Relaxed crystal structures

Ca2RhSi (P4/nmm), relaxed in r2SCAN:
{"group": "P4/nmm", "origin": 2, "cell": {"a": 3.987, "c": 15.734}, "sites": [["Ca", "2c", 0.25, 0.25, 0.1595], ["Ca", "2c", 0.25, 0.25, 0.4113], ["Rh", "2a", 0.75, 0.25, 0], ["Si", "2c", 0.25, 0.25, 0.9191]]}

Ca2RhSi (Amm2), relaxed in r2SCAN:
{"group": "Amm2", "cell": {"a": 4.124, "b": 4.546, "c": 10.292}, "sites": [["Ca", "2a", 0, 0, 0.14], ["Ca", "2b", 0.5, 0, 0.8518], ["Rh", "2a", 0, 0, 0.4456], ["Si", "2b", 0.5, 0, 0.546]]}

Ca2RhSi (Cmcm), relaxed in r2SCAN:
{"group": "Cmcm", "cell": {"a": 8.818, "b": 6.926, "c": 5.754}, "sites": [["Ca", "8g", 0.1791, 0.6596, 0.25], ["Rh", "4a", 0, 0, 0], ["Si", "4c", 0, 0.2736, 0.25]]}

Ca2RhSi (P21/m), relaxed in r2SCAN:
{"group": "P2_1/m", "cell": {"a": 5.673, "b": 4.372, "c": 8.082, "beta": 94.81}, "sites": [["Ca", "2e", 0.6552, 0.25, 0.1435], ["Ca", "2e", 0.2227, 0.25, 0.4492], ["Rh", "2e", 0.1326, 0.25, 0.0753], ["Si", "2e", 0.1139, 0.75, 0.1885]]}

Ca2RhSi (Pmc21), relaxed in r2SCAN:
{"group": "Pmc2_1", "cell": {"a": 4.076, "b": 5.686, "c": 8.29}, "sites": [["Ca", "2a", 0, 0.1546, 0.39], ["Ca", "2b", 0.5, 0.6444, 0.2481], ["Rh", "2a", 0, 0.3345, 0.0471], ["Si", "2b", 0.5, 0.1559, 0.0913]]}

Ca2RhSi (P21/c), relaxed in r2SCAN:
{"group": "P2_1/c", "cell": {"a": 16.76, "b": 5.904, "c": 7.629, "beta": 102.08}, "sites": [["Ca", "4e", 0.0549, 0.1228, 0.698], ["Ca", "4e", 0.223, 0.3813, 0.5569], ["Ca", "4e", 0.3341, 0.888, 0.4488], ["Ca", "4e", 0.4639, 0.3265, 0.6449], ["Rh", "4e", 0.0721, 0.8802, 0.0723], ["Rh", "4e", 0.214, 0.6106, 0.1859], ["Si", "4e", 0.1414, 0.8271, 0.3778], ["Si", "4e", 0.3462, 0.4259, 0.3144]]}

Ca2RhSi (Cc), relaxed in r2SCAN:
{"group": "Cc", "cell": {"a": 85.561, "b": 5.792, "c": 7.646, "beta": 87.98}, "sites": [["Ca", "4a", 0.0078, 0.8865, 0.608], ["Ca", "4a", 0.0393, 0.132, 0.3841], ["Ca", "4a", 0.0624, 0.6349, 0.2161], ["Ca", "4a", 0.0856, 0.1334, 0.3686], ["Ca", "4a", 0.1168, 0.8663, 0.5752], ["Ca", "4a", 0.14, 0.3646, 0.7288], ["Ca", "4a", 0.1632, 0.8664, 0.5569], ["Ca", "4a", 0.1944, 0.1336, 0.3256], ["Ca", "4a", 0.2176, 0.6354, 0.1534], ["Ca", "4a", 0.2409, 0.1334, 0.3072], ["Ca", "4a", 0.2721, 0.8661, 0.5138], ["Ca", "4a", 0.2953, 0.3649, 0.6673], ["Ca", "4a", 0.3185, 0.8693, 0.4963], ["Ca", "4a", 0.3499, 0.1337, 0.2645], ["Ca", "4a", 0.3721, 0.6248, 0.0963], ["Ca", "4a", 0.3967, 0.0507, 0.2128], ["Ca", "4a", 0.4187, 0.4833, 0.9323], ["Ca", "4a", 0.4414, -0.0072, 0.1841], ["Ca", "4a", 0.4643, 0.4664, 0.9636], ["Ca", "4a", 0.486, 0.0559, 0.2642], ["Rh", "4a", 0.0101, 0.6292, 0.9893], ["Rh", "4a", 0.0374, 0.3603, 0.0235], ["Rh", "4a", 0.0872, 0.3642, 0.0016], ["Rh", "4a", 0.115, 0.6359, 0.942], ["Rh", "4a", 0.1649, 0.636, 0.9224], ["Rh", "4a", 0.1927, 0.364, 0.9601], ["Rh", "4a", 0.2425, 0.3639, 0.9406], ["Rh", "4a", 0.2704, 0.6365, 0.8811], ["Rh", "4a", 0.3202, 0.6352, 0.8591], ["Rh", "4a", 0.3478, 0.3632, 0.8972], ["Si", "4a", 0.0235, 0.5821, 0.2553], ["Si", "4a", 0.0624, 0.1647, 0.0668], ["Si", "4a", 0.1011, 0.5855, 0.2218], ["Si", "4a", 0.14, 0.835, 0.8782], ["Si", "4a", 0.1788, 0.5851, 0.1913], ["Si", "4a", 0.2176, 0.165, 0.0041], ["Si", "4a", 0.2565, 0.5851, 0.1609], ["Si", "4a", 0.2953, 0.8351, 0.8166], ["Si", "4a", 0.3339, 0.5848, 0.1281], ["Si", "4a", 0.3725, 0.1583, 0.9529]]}

Ca2RhSi (Pmc21), relaxed in r2SCAN:
{"group": "Pmc2_1", "cell": {"a": 36.627, "b": 5.861, "c": 7.706}, "sites": [["Ca", "2a", 0, 0.6333, 0.234], ["Ca", "4c", 0.0537, 0.1334, 0.3962], ["Ca", "4c", 0.1261, 0.8663, 0.6148], ["Ca", "4c", 0.1798, 0.367, 0.7773], ["Ca", "4c", 0.2338, 0.8704, 0.6165], ["Ca", "4c", 0.3069, 0.135, 0.3968], ["Ca", "4c", 0.3564, 0.6381, 0.2398], ["Ca", "4c", 0.413, 0.0907, 0.3775], ["Ca", "4c", 0.4511, 0.4096, 0.0504], ["Ca", "2b", 0.5, 0.8741, 0.1838], ["Rh", "4c", 0.0577, 0.3625, 0.0296], ["Rh", "4c", 0.122, 0.6378, 0.9818], ["Rh", "4c", 0.2375, 0.6359, 0.9792], ["Rh", "4c", 0.3012, 0.3647, 0.0283], ["Rh", "2b", 0.5, 0.3133, 0.3382], ["Si", "2a", 0, 0.1657, 0.083], ["Si", "4c", 0.0899, 0.5814, 0.2558], ["Si", "4c", 0.1797, 0.8346, 0.9279], ["Si", "4c", 0.2692, 0.5836, 0.2536], ["Si", "4c", 0.3603, 0.1739, 0.0963]]}

Ca2RhSi (P21/c), relaxed in r2SCAN:
{"group": "P2_1/c", "cell": {"a": 8.372, "b": 5.691, "c": 7.996, "beta": 90.46}, "sites": [["Ca", "4e", 0.1194, 0.8891, 0.3184], ["Ca", "4e", 0.3622, 0.3828, 0.1771], ["Rh", "4e", 0.1377, 0.0852, 0.9734], ["Si", "4e", 0.3772, 0.897, 0.0223]]}

Ca2PdSi (Pmc21), no spin, relaxed in r2SCAN:
{"group": "Pmc2_1", "cell": {"a": 4.302, "b": 5.544, "c": 8.273}, "sites": [["Ca", "2a", 0, 0.1541, 0.39], ["Ca", "2b", 0.5, 0.6537, 0.2461], ["Pd", "2a", 0, 0.3377, 0.0449], ["Si", "2b", 0.5, 0.1642, 0.0918]]}

Ca2PdSi (Pmc21), no spin, relaxed in r2SCAN:
{"group": "Pmc2_1", "cell": {"a": 36.8, "b": 5.727, "c": 8.073}, "sites": [["Ca", "2a", 0, 0.6476, 0.234], ["Ca", "4c", 0.0518, 0.1315, 0.3774], ["Ca", "4c", 0.1275, 0.8685, 0.6061], ["Ca", "4c", 0.1792, 0.3523, 0.7489], ["Ca", "4c", 0.231, 0.8686, 0.6056], ["Ca", "4c", 0.307, 0.1305, 0.3748], ["Ca", "4c", 0.3557, 0.6483, 0.2301], ["Ca", "4c", 0.4114, 0.0967, 0.3666], ["Ca", "4c", 0.4487, 0.4014, 0.0431], ["Ca", "2b", 0.5, 0.8658, 0.1831], ["Pd", "4c", 0.0582, 0.3734, 0.0175], ["Pd", "4c", 0.121, 0.6266, 0.9657], ["Pd", "4c", 0.2375, 0.6265, 0.9651], ["Pd", "4c", 0.3005, 0.3744, 0.0177], ["Pd", "2b", 0.5, 0.3289, 0.3305], ["Si", "2a", 0, 0.1662, 0.0844], ["Si", "4c", 0.0896, 0.6045, 0.2417], ["Si", "4c", 0.1793, 0.8332, 0.899], ["Si", "4c", 0.2686, 0.6056, 0.2416], ["Si", "4c", 0.3601, 0.1747, 0.0821]]}

Ca2RhSi (P-1), relaxed in r2SCAN:
{"group": "P-1", "cell": {"a": 5.786, "b": 7.641, "c": 9.154, "alpha": 77.56, "beta": 72.96, "gamma": 79.76}, "sites": [["Ca", "2i", 0.0311, 0.1468, 0.1143], ["Ca", "2i", 0.1652, 0.3779, 0.7467], ["Ca", "2i", 0.2073, 0.8146, 0.4168], ["Ca", "2i", 0.4047, 0.3246, 0.2888], ["Rh", "2i", 0.2501, 0.506, 0.0081], ["Rh", "2i", 0.4463, 0.0204, 0.8574], ["Si", "2i", 0.3321, 0.0383, 0.6112], ["Si", "2i", 0.4334, 0.7429, 0.0497]]}
